Relaxed point defects in Sr10P6O25 (P3)

Each is one defect in a periodic cell, named by the atoms that it adds and removes. Nearby atoms may have rearranged, and its site needn't be the most stable one. Unless it was free, the lattice is the bulk crystal's, which may come from another functional.

One Sr vacancy (O75P18Sr29), relaxed in r2SCAN:
122
Lattice="9.7439 0 -7.2637 -4.872 8.4385 -7.2637 9.7439 16.8769 -7.2637" pbc="T T T"
O 10.692 25.07 -18.619
O 11.462 20.453 -18.526
Sr 9.929 22.557 -18.113
Sr 9.684 16.842 -17.971
O 12.43 17.564 -17.392
O 8.771 21.007 -16.453
O 8.919 24.158 -16.405
P 8.449 19.498 -16.327
P 7.65 25.039 -16.331
P 8.091 14.57 -16.2
O 11.216 15.732 -16.19
P 12.494 16.598 -16.19
Sr 11.956 19.782 -16.188
O 11.602 22.382 -16.139
O 9.746 18.733 -15.968
O 8.12 16.089 -15.914
O 7.329 19.325 -15.279
O 8.852 13.78 -15.11
O 12.483 17.48 -14.919
Sr 4.858 13.948 -14.458
Sr 14.478 14.083 -14.428
Sr 5.256 8.532 -14.266
Sr 9.865 16.867 -14.309
O 11.816 13.428 -13.962
O 6.942 21.934 -13.876
O 6.827 11.888 -13.782
O 15.398 16.885 -13.83
O 5.777 16.982 -13.782
O 11.966 20.177 -13.715
O 9.576 20.67 -12.954
O 6.586 14.787 -12.838
O 16.338 14.783 -12.825
O 3.065 8.521 -12.727
Sr 12.241 10.962 -12.733
O 14.298 12.292 -12.663
P 16.284 16.319 -12.689
Sr 2.395 11.172 -12.582
O 4.652 12.274 -12.621
Sr 8.55 13.423 -12.62
P 11.713 14.207 -12.633
O 3.491 15.191 -12.644
O 10.527 15.197 -12.635
P 6.566 16.324 -12.645
O 8.003 16.88 -12.607
Sr 7.145 19.602 -12.626
P 10.889 19.943 -12.621
Sr 3.829 21.689 -12.576
O 5.694 6.789 -12.545
P 6.008 11.52 -12.526
Sr 13.332 17.688 -12.509
Sr 3.66 17.77 -12.451
O 10.658 18.421 -12.501
O 5.725 10.028 -12.386
O 13.029 14.991 -12.424
O 4.889 19.705 -12.114
O 11.44 13.148 -11.529
O 7.132 5.059 -11.373
O 2.258 13.467 -11.351
O 10.873 8.098 -11.263
O 6.759 12.091 -11.29
O 5.844 16.579 -11.302
Sr 9.745 5.714 -10.928
Sr 4.908 14.108 -10.862
Sr 4.71 8.414 -10.791
Sr 9.726 16.868 -10.707
O 12.776 10.443 -10.368
O 12.287 17.396 -10.364
O 3.098 10.489 -10.324
O 8.81 14.306 -10.302
O 7.918 18.828 -10.283
O 4.015 5.776 -10.198
O -0.049 11.215 -10.089
O 8.325 9.456 -9.628
O 6.48 7.614 -9.28
O 8.754 4.093 -9.115
Sr 6.343 5.123 -9.071
O 4.104 12.505 -9.077
Sr 1.268 13.196 -9.127
P 8.519 2.572 -9.002
O 11.51 5.63 -9.012
Sr 10.871 8.912 -9.009
Sr 1.076 9.157 -9.014
P 3.737 11.007 -9.026
Sr -2.431 11.372 -9.037
Sr 11.106 13.302 -8.98
O 6.617 14.208 -8.971
O 4.012 15.718 -8.982
Sr 6.194 17.267 -8.979
P 3.263 6.148 -8.9
Sr 7.103 11.47 -8.871
P 8.129 14.527 -8.936
O 11.27 15.699 -8.886
O 8.881 7.163 -8.815
O 3.163 7.687 -8.827
P 7.801 8.276 -8.792
O 5.02 10.184 -8.784
O 8.306 16.019 -8.57
O 7.494 2.305 -7.871
O -2 9.157 -7.916
O 2.702 10.785 -7.908
O 8.818 13.556 -7.949
O 4.144 5.638 -7.73
O 7.492 8.838 -7.396
Sr -0.173 5.758 -7.235
Sr 5.022 8.316 -7.101
O 6.963 5.055 -6.588
O 1.041 8.705 -6.485
O 6.763 11.892 -6.493
O 1.645 6.355 -5.671
P -2.741 5.969 -5.355
O -1.479 6.822 -5.436
P 1.729 7.882 -5.395
O 3.224 8.324 -5.367
Sr 3.742 4.979 -5.258
P 7.054 5.949 -5.323
P 5.892 11.517 -5.284
O 5.81 6.849 -5.232
O 5.628 10.007 -5.237
O 4.86 2.833 -4.336
O 1.697 3.664 -4.043
O 3.971 5.91 -3
O 0.123 1.86 -1.483

One O vacancy (O49P12Sr20, charge +2), relaxed in r2SCAN:
81
Lattice="9.7439 0 0 4.872 8.4385 0 0 0 14.5274" pbc="T T T"
Sr 9.748 5.623 0.203
O 11.697 3.549 0.651
O 6.972 4.964 0.658
O 10.567 8.355 0.658
O 7.941 0.036 1.876
O 0.936 1.541 1.87
P 11 3.048 1.936
P 6.892 5.824 1.94
O 5.739 6.846 1.876
P 11.35 7.995 1.941
Sr 3.438 0.595 1.967
Sr 7.521 2.675 1.969
Sr 3.668 5.165 1.966
O 9.676 3.834 2.094
O 11.335 6.454 2.09
O 8.231 6.589 2.083
O 5.73 0.219 3.112
O 2.214 3.354 3.103
O 6.702 4.848 3.115
Sr 4.877 8.436 3.693
Sr 9.739 5.627 3.868
O 2.911 0.688 4.365
O 7.695 2.167 4.365
O 4.02 5.564 4.365
O 9.974 1.853 5.386
O 6.371 7.31 5.387
O 12.898 7.7 5.382
P 8.612 2.56 5.544
P 12.964 6.166 5.542
P 7.664 8.137 5.545
O 8.783 4.087 5.583
O 11.555 5.553 5.58
O 8.901 7.227 5.587
Sr 6.009 0.654 5.699
Sr 2.443 2.907 5.696
Sr 6.174 4.864 5.7
O 2.667 0.549 6.817
O 7.939 2.028 6.817
O 4.016 5.851 6.816
Sr 4.873 8.434 7.295
Sr 9.748 5.622 7.47
O 11.427 3.618 7.882
O 7.173 5.162 7.886
O 10.639 8.087 7.891
O 4.878 2.81 7.997
O 7.952 0.033 9.111
Sr 3.689 0.923 9.056
O 0.927 1.533 9.103
Sr 7.107 2.724 9.057
Sr 3.833 4.78 9.056
O 5.741 6.86 9.101
P 10.807 3.062 9.177
P 7.001 5.982 9.177
P 11.435 7.819 9.182
O 9.45 3.758 9.377
O 11.516 6.295 9.369
O 8.28 6.815 9.371
O 2 3.427 10.348
O 6.855 4.993 10.353
O 10.648 8.434 10.359
Sr 4.884 8.43 10.809
Sr 9.747 5.628 11.032
O 3.173 0.825 11.717
O 7.423 2.349 11.733
O 4.003 5.255 11.726
O 9.795 1.794 12.551
O 6.409 7.481 12.566
O 13.037 7.579 12.556
Sr 6.076 0.436 12.739
Sr 2.217 2.959 12.732
Sr 6.33 5.022 12.736
P 8.487 2.576 12.82
P 13.017 6.054 12.819
P 7.736 8.237 12.819
O 8.829 4.078 12.919
O 11.545 5.597 12.916
O 8.877 7.202 12.917
O 2.677 0.601 14.128
O 7.898 2.012 14.134
O 4.056 5.82 14.132
Sr 4.875 8.434 14.509

One O vacancy (O49P12Sr20, atomic moments summing to 0.4 μB), relaxed in r2SCAN:
81
Lattice="9.7439 0 0 4.872 8.4385 0 0 0 14.5274" pbc="T T T"
Sr 9.744 5.622 0.123
Sr 4.875 8.434 0.052
O 11.655 3.532 0.668
O 6.983 5.015 0.668
O 10.606 8.311 0.664
O 7.946 0.003 1.902
Sr 3.547 0.749 1.92
O 0.919 1.551 1.904
Sr 7.324 2.686 1.923
P 10.877 3.073 1.918
O 9.522 3.812 1.94
Sr 3.753 4.994 1.924
P 6.973 5.915 1.921
O 11.417 6.33 1.949
O 8.292 6.718 1.945
O 5.762 6.863 1.906
P 11.389 7.873 1.919
O 11.686 3.503 3.157
O 6.937 4.997 3.157
O 10.614 8.372 3.152
Sr 9.744 5.617 3.749
Sr 4.876 8.436 3.732
O 2.728 0.585 4.254
O 7.879 2.059 4.254
O 4.021 5.785 4.256
P 8.616 2.536 5.521
O 8.823 4.061 5.507
O 11.558 5.605 5.507
P 12.983 6.187 5.522
O 8.861 7.203 5.505
P 7.643 8.145 5.52
Sr 5.992 0.625 5.592
O 9.976 1.807 5.571
Sr 2.425 2.934 5.591
Sr 6.204 4.867 5.595
O 6.332 7.332 5.569
O 12.937 7.729 5.57
O 2.833 0.65 6.731
O 7.769 2.117 6.733
O 4.025 5.663 6.734
Sr 9.747 5.623 7.403
Sr 4.875 8.432 7.371
O 11.517 3.586 7.891
O 7.096 5.11 7.894
O 10.627 8.175 7.894
O 4.878 2.812 8.763
Sr 3.648 0.898 9.14
O 10.643 1.563 9.141
Sr 7.15 2.701 9.141
Sr 3.832 4.83 9.142
O 5.78 6.874 9.149
O 12.815 8.43 9.147
P 10.818 3.095 9.172
P 7.021 5.959 9.176
P 11.401 7.814 9.175
O 9.46 3.813 9.257
O 11.46 6.279 9.258
O 8.322 6.778 9.258
O 11.657 3.495 10.402
O 6.954 5.032 10.406
O 10.632 8.337 10.405
Sr 0.009 0.004 10.905
Sr 9.745 5.623 11.006
O 2.931 0.709 11.643
O 7.665 2.181 11.646
O 4.019 5.516 11.654
O 9.941 1.809 12.681
O 6.346 7.364 12.681
O 12.966 7.692 12.668
Sr 6.005 0.587 12.785
P 8.588 2.54 12.821
Sr 2.398 2.945 12.785
Sr 6.23 4.888 12.786
P 12.995 6.156 12.821
P 7.657 8.168 12.818
O 8.819 4.063 12.868
O 11.555 5.607 12.868
O 8.86 7.205 12.862
O 2.676 0.566 14.11
O 7.921 2.022 14.112
O 4.026 5.843 14.117

One O vacancy (O49P12Sr20, charge -2), loosely relaxed in r2SCAN:
81
Lattice="9.7439 0 0 4.872 8.4385 0 0 0 14.5274" pbc="T T T"
Sr 9.743 5.625 0.1
Sr 4.874 8.438 0.083
O 11.581 3.557 0.659
O 7.031 5.069 0.659
O 10.623 8.236 0.652
Sr 3.608 0.837 1.917
O 10.631 1.57 1.906
Sr 7.218 2.699 1.919
P 10.808 3.097 1.91
O 9.448 3.822 1.912
Sr 3.799 4.901 1.921
P 7.021 5.967 1.91
O 11.447 6.264 1.923
O 8.331 6.779 1.915
O 5.788 6.886 1.907
P 11.403 7.805 1.909
O 12.816 8.411 1.904
O 11.58 3.547 3.163
O 7.021 5.071 3.162
O 10.627 8.261 3.157
Sr 0.002 0 3.736
Sr 9.74 5.622 3.72
O 2.657 0.532 4.236
O 7.96 2.026 4.237
O 4.002 5.881 4.234
Sr 5.955 0.685 5.524
P 8.647 2.521 5.521
Sr 2.493 2.938 5.522
O 8.838 4.051 5.501
Sr 6.167 4.81 5.525
O 11.555 5.633 5.5
P 12.977 6.227 5.521
O 8.836 7.194 5.502
P 7.609 8.127 5.521
O 10.011 1.807 5.612
O 6.305 7.308 5.611
O 12.923 7.766 5.615
O 2.815 0.641 6.726
O 7.786 2.111 6.728
O 4.018 5.679 6.725
Sr 0.002 0.001 7.384
Sr 9.744 5.626 7.361
O 11.568 3.565 7.899
O 7.048 5.078 7.9
O 10.619 8.232 7.9
O 4.877 2.816 9.006
Sr 3.637 0.902 9.163
O 10.633 1.577 9.159
Sr 7.154 2.695 9.164
P 10.824 3.109 9.167
O 9.465 3.833 9.194
Sr 3.834 4.842 9.163
P 7.024 5.951 9.168
O 11.441 6.278 9.195
O 8.33 6.768 9.193
O 5.79 6.878 9.162
P 11.387 7.817 9.168
O 12.808 8.419 9.161
O 11.614 3.532 10.42
O 7.001 5.056 10.422
O 10.623 8.288 10.42
Sr 0.005 0.004 10.951
Sr 9.741 5.624 10.992
O 2.802 0.638 11.605
O 7.795 2.104 11.605
O 4.021 5.678 11.611
O 10.007 1.806 12.741
O 6.305 7.313 12.739
O 12.932 7.758 12.729
Sr 5.961 0.68 12.823
P 8.641 2.519 12.819
Sr 2.493 2.935 12.824
O 8.834 4.05 12.835
Sr 6.168 4.815 12.824
O 11.557 5.632 12.832
P 12.983 6.219 12.818
O 8.835 7.198 12.829
P 7.609 8.134 12.817
O 2.666 0.543 14.1
O 7.944 2.026 14.101
O 4.005 5.864 14.106

One O vacancy (O49P12Sr20, charge -1, atomic moments summing to 0.2 μB), relaxed in r2SCAN:
81
Lattice="9.7439 0 0 4.872 8.4385 0 0 0 14.5274" pbc="T T T"
Sr 9.743 5.625 0.099
Sr 4.874 8.437 0.079
O 11.621 3.546 0.659
O 7.001 5.039 0.658
O 10.612 8.283 0.655
Sr 3.576 0.798 1.916
O 0.904 1.564 1.905
Sr 7.266 2.692 1.918
P 10.843 3.09 1.909
O 9.483 3.819 1.913
Sr 3.778 4.948 1.919
P 6.998 5.94 1.909
O 11.43 6.299 1.921
O 8.311 6.748 1.916
O 5.776 6.874 1.905
P 11.392 7.841 1.908
O 12.813 8.429 1.903
O 11.625 3.535 3.159
O 6.988 5.037 3.158
O 10.617 8.308 3.155
Sr 0.002 0 3.738
Sr 9.741 5.621 3.722
O 2.689 0.561 4.243
O 7.919 2.04 4.243
O 4.013 5.836 4.242
P 8.624 2.531 5.521
O 8.826 4.058 5.499
O 11.556 5.618 5.498
P 12.982 6.202 5.521
O 8.849 7.202 5.499
P 7.629 8.143 5.521
Sr 5.972 0.653 5.555
O 9.985 1.808 5.604
Sr 2.458 2.939 5.554
Sr 6.187 4.84 5.556
O 6.321 7.329 5.603
O 12.935 7.741 5.607
O 2.839 0.658 6.724
O 7.76 2.124 6.725
O 4.021 5.649 6.723
Sr 0.002 0 7.387
Sr 9.744 5.626 7.367
O 11.566 3.56 7.901
O 7.045 5.081 7.903
O 10.623 8.232 7.902
O 4.877 2.815 9.028
Sr 3.637 0.898 9.16
O 10.632 1.573 9.161
Sr 7.156 2.697 9.161
P 10.819 3.105 9.168
O 9.461 3.829 9.191
Sr 3.831 4.843 9.161
P 7.024 5.957 9.17
O 11.445 6.276 9.193
O 8.329 6.773 9.191
O 5.787 6.881 9.164
P 11.392 7.814 9.169
O 12.811 8.42 9.162
O 11.606 3.532 10.422
O 7.004 5.061 10.424
O 10.626 8.282 10.421
Sr 0.004 0.004 10.947
Sr 9.742 5.624 10.984
O 2.834 0.66 11.609
O 7.759 2.121 11.609
O 4.023 5.641 11.614
O 9.977 1.809 12.744
O 6.323 7.336 12.741
O 12.943 7.732 12.733
Sr 5.979 0.644 12.791
P 8.614 2.53 12.819
Sr 2.451 2.938 12.792
O 8.819 4.058 12.838
Sr 6.19 4.847 12.792
O 11.558 5.615 12.837
P 12.987 6.191 12.817
O 8.85 7.207 12.833
P 7.632 8.151 12.816
O 2.697 0.573 14.094
O 7.903 2.04 14.095
O 4.017 5.823 14.099

One O vacancy (O49P12Sr20, charge +1, atomic moments summing to 0.2 μB), loosely relaxed in r2SCAN:
81
Lattice="9.7439 0 0 4.872 8.4385 0 0 0 14.5274" pbc="T T T"
Sr 9.746 5.616 0.207
O 11.585 3.574 0.654
O 7.056 5.044 0.652
O 10.599 8.222 0.65
O 7.945 0.028 1.872
Sr 3.532 0.702 1.918
O 0.943 1.535 1.875
Sr 7.354 2.683 1.916
P 10.908 3.057 1.941
Sr 3.739 5.015 1.919
P 6.947 5.887 1.941
O 5.746 6.848 1.875
P 11.385 7.903 1.94
O 9.555 3.789 2.087
O 11.421 6.366 2.093
O 8.261 6.685 2.093
O 5.745 0.083 3.124
O 2.08 3.417 3.127
O 6.792 4.911 3.123
Sr 4.873 8.429 3.652
Sr 9.75 5.611 3.827
O 2.957 0.714 4.357
O 7.66 2.174 4.352
O 4.027 5.522 4.355
O 9.939 1.824 5.382
O 6.372 7.35 5.372
O 12.934 7.674 5.38
P 8.582 2.547 5.532
P 12.986 6.138 5.533
P 7.679 8.16 5.529
Sr 6.02 0.592 5.648
Sr 2.389 2.918 5.649
O 8.792 4.071 5.58
Sr 6.22 4.901 5.647
O 11.562 5.559 5.584
O 8.891 7.214 5.581
O 2.691 0.575 6.802
O 7.898 2.021 6.803
O 4.042 5.812 6.804
Sr 4.875 8.428 7.292
Sr 9.749 5.616 7.479
O 11.436 3.611 7.882
O 7.168 5.152 7.885
O 10.636 8.087 7.889
O 4.876 2.804 8.232
O 7.956 0.01 9.107
Sr 3.668 0.911 9.094
O 0.913 1.532 9.1
Sr 7.122 2.703 9.094
Sr 3.841 4.797 9.094
O 5.756 6.867 9.1
P 10.819 3.06 9.184
P 7.001 5.966 9.184
P 11.426 7.82 9.187
O 9.466 3.767 9.38
O 11.494 6.293 9.371
O 8.289 6.787 9.374
O 5.779 0.004 10.365
O 2.013 3.412 10.356
O 6.842 4.981 10.359
Sr 4.884 8.426 10.834
Sr 9.747 5.62 11.059
O 3.094 0.774 11.698
O 7.504 2.296 11.711
O 4.003 5.34 11.709
O 9.869 1.809 12.554
O 6.387 7.405 12.57
O 12.985 7.627 12.557
Sr 6.034 0.514 12.784
P 8.544 2.562 12.813
Sr 2.313 2.949 12.78
Sr 6.28 4.937 12.781
P 12.994 6.103 12.812
P 7.7 8.185 12.811
O 8.825 4.075 12.909
O 11.543 5.589 12.905
O 8.878 7.195 12.905
O 2.638 0.546 14.12
O 7.961 1.994 14.126
O 4.032 5.874 14.124
Sr 4.875 8.427 14.513

One O vacancy (O49P12Sr20, charge +2), relaxed in HSE06:
81
Lattice="9.7439 0 0 4.872 8.4385 0 0 0 14.5274" pbc="T T T"
Sr 9.748 5.623 0.198
O 11.702 3.538 0.645
O 6.961 4.964 0.655
O 10.573 8.366 0.655
O 7.938 0.04 1.873
O 0.941 1.54 1.863
P 11.012 3.042 1.929
P 6.883 5.818 1.934
O 5.737 6.841 1.871
P 11.348 8.007 1.936
Sr 3.445 0.582 1.961
Sr 7.531 2.687 1.965
Sr 3.653 5.167 1.961
O 9.689 3.826 2.086
O 11.335 6.468 2.081
O 8.219 6.583 2.074
O 5.729 0.23 3.101
O 2.226 3.345 3.088
O 6.693 4.843 3.103
Sr 4.879 8.435 3.686
Sr 9.738 5.627 3.865
O 2.924 0.696 4.357
O 7.676 2.178 4.36
O 4.02 5.544 4.359
O 9.954 1.856 5.372
O 6.383 7.324 5.376
O 12.906 7.682 5.369
P 8.596 2.564 5.534
P 12.97 6.151 5.531
P 7.673 8.149 5.535
O 8.775 4.087 5.576
O 11.56 5.548 5.571
O 8.905 7.236 5.579
Sr 6.029 0.639 5.693
Sr 2.42 2.896 5.687
Sr 6.174 4.887 5.695
O 2.676 0.553 6.805
O 7.932 2.035 6.807
O 4.013 5.841 6.806
Sr 4.872 8.435 7.297
Sr 9.749 5.622 7.476
O 11.418 3.609 7.88
O 7.171 5.175 7.885
O 10.652 8.083 7.891
O 4.879 2.81 8.09
O 7.954 0.029 9.111
Sr 3.705 0.925 9.056
O 0.921 1.533 9.101
Sr 7.099 2.738 9.057
Sr 3.827 4.767 9.055
O 5.744 6.864 9.099
P 10.805 3.058 9.177
P 7 5.987 9.178
P 11.439 7.818 9.184
O 9.453 3.757 9.375
O 11.516 6.297 9.367
O 8.278 6.814 9.369
O 1.997 3.418 10.344
O 6.852 5.003 10.35
O 10.656 8.431 10.358
Sr 4.885 8.43 10.811
Sr 9.747 5.629 11.029
O 3.191 0.83 11.736
O 3.997 5.234 11.748
O 7.407 2.365 11.757
O 9.78 1.801 12.554
O 6.421 7.489 12.57
O 13.039 7.563 12.559
Sr 6.083 0.441 12.74
Sr 2.22 2.95 12.731
Sr 6.32 5.025 12.736
P 8.479 2.585 12.83
P 13.012 6.043 12.827
P 7.746 8.239 12.827
O 8.819 4.084 12.929
O 11.545 5.586 12.925
O 8.886 7.208 12.926
O 2.686 0.593 14.135
O 7.901 2.024 14.144
O 4.043 5.816 14.14
Sr 4.875 8.433 14.504

One O vacancy (O49P12Sr20, charge +1, atomic moments summing to 0.2 μB), relaxed in HSE06:
81
Lattice="9.7439 0 0 4.872 8.4385 0 0 0 14.5274" pbc="T T T"
Sr 9.746 5.617 0.2
O 11.579 3.567 0.652
O 7.055 5.055 0.652
O 10.609 8.222 0.651
O 7.944 0.024 1.875
Sr 3.544 0.706 1.899
O 0.939 1.535 1.877
Sr 7.354 2.696 1.901
P 10.909 3.053 1.938
Sr 3.727 5.006 1.902
P 6.945 5.889 1.939
O 5.746 6.849 1.878
P 11.387 7.902 1.939
O 9.561 3.786 2.08
O 11.422 6.368 2.085
O 8.257 6.686 2.085
O 5.749 0.083 3.117
O 2.079 3.413 3.12
O 6.792 4.916 3.117
Sr 4.874 8.43 3.646
Sr 9.749 5.612 3.826
O 7.63 2.189 4.349
O 2.979 0.728 4.352
O 4.028 5.489 4.352
O 9.909 1.826 5.367
O 6.389 7.373 5.36
O 12.949 7.648 5.365
P 8.558 2.553 5.522
P 12.994 6.115 5.523
P 7.695 8.178 5.521
Sr 6.048 0.563 5.643
Sr 2.352 2.907 5.642
O 8.779 4.071 5.574
Sr 6.229 4.94 5.642
O 11.569 5.549 5.577
O 8.898 7.226 5.576
O 2.701 0.582 6.794
O 7.885 2.029 6.794
O 4.041 5.798 6.795
Sr 4.875 8.428 7.297
Sr 9.749 5.616 7.485
O 11.428 3.599 7.882
O 7.163 5.166 7.884
O 10.651 8.086 7.89
O 4.879 2.804 8.325
O 7.958 0.006 9.108
Sr 3.687 0.916 9.099
O 0.907 1.533 9.099
Sr 7.109 2.717 9.1
Sr 3.836 4.778 9.1
O 5.759 6.87 9.1
P 10.814 3.056 9.184
P 7 5.972 9.184
P 11.432 7.817 9.188
O 9.467 3.767 9.374
O 11.495 6.294 9.366
O 8.287 6.788 9.369
O 2.003 3.403 10.354
O 6.841 4.994 10.359
O 10.662 8.437 10.366
Sr 4.885 8.426 10.832
Sr 9.748 5.621 11.05
O 3.111 0.784 11.709
O 7.483 2.307 11.725
O 4.003 5.316 11.722
O 9.85 1.814 12.556
O 6.4 7.417 12.57
O 12.992 7.608 12.559
Sr 6.046 0.512 12.791
P 8.529 2.567 12.817
Sr 2.31 2.936 12.785
Sr 6.272 4.95 12.788
P 12.998 6.087 12.816
P 7.71 8.195 12.814
O 8.814 4.076 12.911
O 11.549 5.58 12.907
O 8.883 7.204 12.906
O 2.645 0.545 14.121
O 7.955 2.002 14.129
O 4.027 5.867 14.129
Sr 4.876 8.427 14.516

One O vacancy (O49P12Sr20, atomic moments summing to 0.4 μB), relaxed in HSE06:
81
Lattice="9.7439 0 0 4.872 8.4385 0 0 0 14.5274" pbc="T T T"
Sr 4.876 8.434 0.046
Sr 9.744 5.623 0.12
O 11.657 3.523 0.669
O 6.975 5.018 0.669
O 10.613 8.318 0.665
O 7.944 0.002 1.901
Sr 3.555 0.733 1.91
O 0.918 1.553 1.901
Sr 7.335 2.701 1.912
P 10.884 3.07 1.917
O 9.531 3.808 1.936
Sr 3.736 4.996 1.914
P 6.969 5.912 1.919
O 11.418 6.339 1.945
O 8.284 6.714 1.941
O 5.765 6.863 1.903
P 11.389 7.879 1.918
O 10.614 8.375 3.147
O 11.691 3.5 3.15
O 6.934 4.996 3.15
Sr 4.877 8.436 3.729
Sr 9.744 5.618 3.751
O 2.737 0.591 4.248
O 7.866 2.065 4.249
O 4.022 5.771 4.25
P 8.602 2.54 5.512
O 8.812 4.061 5.504
O 11.563 5.597 5.504
P 12.987 6.173 5.513
O 8.866 7.213 5.502
P 7.652 8.155 5.511
Sr 6.007 0.621 5.583
O 9.957 1.81 5.561
Sr 2.416 2.922 5.583
Sr 6.2 4.882 5.586
O 6.342 7.346 5.56
O 12.946 7.712 5.56
O 2.844 0.656 6.719
O 7.757 2.126 6.721
O 4.023 5.649 6.722
Sr 9.747 5.623 7.409
Sr 4.875 8.433 7.37
O 11.515 3.571 7.892
O 7.085 5.12 7.895
O 10.641 8.18 7.896
O 4.878 2.812 8.836
Sr 3.666 0.898 9.141
O 10.641 1.561 9.139
Sr 7.141 2.717 9.142
Sr 3.823 4.815 9.144
O 5.778 6.877 9.148
O 12.818 8.43 9.147
P 10.817 3.089 9.173
P 7.016 5.964 9.177
P 11.408 7.815 9.177
O 9.465 3.81 9.255
O 11.462 6.284 9.255
O 8.316 6.778 9.255
O 11.65 3.488 10.401
O 6.953 5.043 10.405
O 10.641 8.331 10.405
Sr 0.011 0.004 10.903
Sr 9.745 5.624 10.999
O 2.942 0.71 11.653
O 7.656 2.19 11.657
O 4.015 5.503 11.665
O 9.931 1.812 12.686
O 6.354 7.369 12.686
O 12.968 7.681 12.672
Sr 6.016 0.594 12.785
P 8.582 2.546 12.824
Sr 2.398 2.932 12.785
Sr 6.219 4.894 12.787
P 12.992 6.148 12.824
P 7.664 8.169 12.821
O 8.812 4.066 12.874
O 11.556 5.6 12.875
O 8.866 7.212 12.868
O 2.682 0.559 14.112
O 7.923 2.031 14.115
O 4.016 5.84 14.12

One O vacancy (O49P12Sr20, charge -1, atomic moments summing to 0.2 μB), relaxed in HSE06:
81
Lattice="9.7439 0 0 4.872 8.4385 0 0 0 14.5274" pbc="T T T"
Sr 9.742 5.625 0.1
Sr 4.874 8.437 0.076
O 11.622 3.537 0.657
O 6.994 5.043 0.658
O 10.619 8.29 0.655
Sr 3.585 0.786 1.916
O 0.904 1.564 1.901
Sr 7.271 2.706 1.917
P 10.846 3.085 1.905
O 9.492 3.816 1.911
Sr 3.765 4.945 1.918
P 6.993 5.94 1.905
O 11.429 6.307 1.915
O 8.304 6.744 1.912
O 5.775 6.873 1.902
P 11.395 7.845 1.905
O 12.813 8.428 1.901
O 11.626 3.529 3.15
O 6.985 5.04 3.149
O 10.622 8.307 3.148
Sr 0.003 0 3.731
Sr 9.741 5.622 3.719
O 2.704 0.571 4.248
O 7.9 2.051 4.248
O 4.012 5.814 4.247
Sr 5.991 0.643 5.546
P 8.61 2.537 5.519
Sr 2.44 2.928 5.544
O 8.816 4.06 5.498
Sr 6.187 4.861 5.546
O 11.559 5.61 5.498
P 12.984 6.186 5.52
O 8.855 7.211 5.499
P 7.64 8.152 5.519
O 9.966 1.813 5.593
O 6.333 7.341 5.594
O 12.942 7.723 5.596
O 2.846 0.664 6.719
O 7.75 2.128 6.72
O 4.022 5.638 6.719
Sr 0.002 0 7.385
Sr 9.744 5.626 7.369
O 11.57 3.549 7.904
O 7.035 5.084 7.905
O 10.631 8.241 7.905
O 4.877 2.815 9.077
Sr 3.65 0.894 9.166
O 10.631 1.571 9.162
Sr 7.152 2.711 9.166
P 10.822 3.098 9.168
O 9.469 3.826 9.19
Sr 3.822 4.833 9.167
P 7.017 5.958 9.169
O 11.445 6.285 9.191
O 8.321 6.768 9.19
O 5.786 6.882 9.165
P 11.397 7.82 9.169
O 12.813 8.421 9.164
O 11.603 3.526 10.419
O 7.001 5.067 10.42
O 10.633 8.28 10.419
Sr 0.005 0.003 10.944
Sr 9.742 5.626 10.983
O 2.846 0.666 11.618
O 7.747 2.131 11.618
O 4.021 5.626 11.623
O 9.962 1.814 12.74
O 6.334 7.345 12.738
O 12.947 7.718 12.73
Sr 5.996 0.637 12.787
P 8.605 2.537 12.821
Sr 2.435 2.927 12.788
O 8.813 4.059 12.839
Sr 6.188 4.866 12.788
O 11.56 5.61 12.839
P 12.987 6.181 12.82
O 8.854 7.214 12.836
P 7.641 8.156 12.818
O 2.703 0.574 14.093
O 7.898 2.048 14.094
O 4.014 5.816 14.098

One O vacancy (O49P12Sr20, charge -2), relaxed in HSE06:
81
Lattice="9.7439 0 0 4.872 8.4385 0 0 0 14.5274" pbc="T T T"
Sr 9.742 5.625 0.1
Sr 4.874 8.437 0.08
O 11.585 3.547 0.658
O 7.021 5.07 0.659
O 10.63 8.248 0.654
Sr 3.616 0.823 1.918
O 10.631 1.569 1.903
Sr 7.226 2.714 1.919
P 10.813 3.091 1.905
O 9.456 3.816 1.907
Sr 3.783 4.901 1.921
P 7.015 5.967 1.905
O 11.448 6.274 1.914
O 8.322 6.776 1.909
O 5.787 6.885 1.904
P 11.407 7.811 1.905
O 12.817 8.411 1.903
O 10.632 8.26 3.15
O 11.58 3.543 3.154
O 7.019 5.074 3.153
Sr 0.003 0 3.73
Sr 9.741 5.623 3.716
O 2.667 0.536 4.24
O 7.95 2.036 4.241
O 3.999 5.867 4.238
Sr 5.975 0.678 5.511
P 8.636 2.528 5.52
Sr 2.478 2.924 5.51
O 8.83 4.053 5.501
Sr 6.162 4.83 5.512
O 11.557 5.628 5.501
P 12.977 6.215 5.521
O 8.841 7.201 5.502
P 7.619 8.134 5.52
O 9.995 1.811 5.604
O 6.316 7.319 5.606
O 12.93 7.75 5.609
O 2.822 0.646 6.72
O 7.778 2.116 6.723
O 4.018 5.669 6.72
Sr 0.002 0.001 7.383
Sr 9.744 5.626 7.362
O 11.574 3.553 7.902
O 7.035 5.079 7.903
O 10.626 8.243 7.904
O 4.877 2.815 9.066
Sr 3.651 0.898 9.167
O 10.634 1.575 9.16
Sr 7.149 2.71 9.167
P 10.829 3.102 9.166
O 9.475 3.828 9.192
Sr 3.825 4.831 9.167
P 7.016 5.95 9.168
O 11.441 6.288 9.193
O 8.32 6.763 9.191
O 5.787 6.877 9.163
P 11.391 7.824 9.168
O 12.809 8.422 9.163
O 11.612 3.526 10.416
O 6.998 5.059 10.418
O 10.627 8.287 10.417
Sr 0.005 0.004 10.948
Sr 9.741 5.626 10.991
O 2.817 0.645 11.615
O 7.781 2.115 11.616
O 4.018 5.66 11.622
O 9.992 1.812 12.733
O 6.317 7.322 12.732
O 12.935 7.743 12.722
Sr 5.982 0.671 12.818
P 8.632 2.527 12.822
Sr 2.474 2.922 12.818
O 8.826 4.052 12.836
Sr 6.166 4.837 12.818
O 11.559 5.625 12.834
P 12.981 6.208 12.821
O 8.841 7.205 12.832
P 7.619 8.138 12.82
O 2.67 0.542 14.101
O 7.943 2.033 14.102
O 4 5.861 14.107
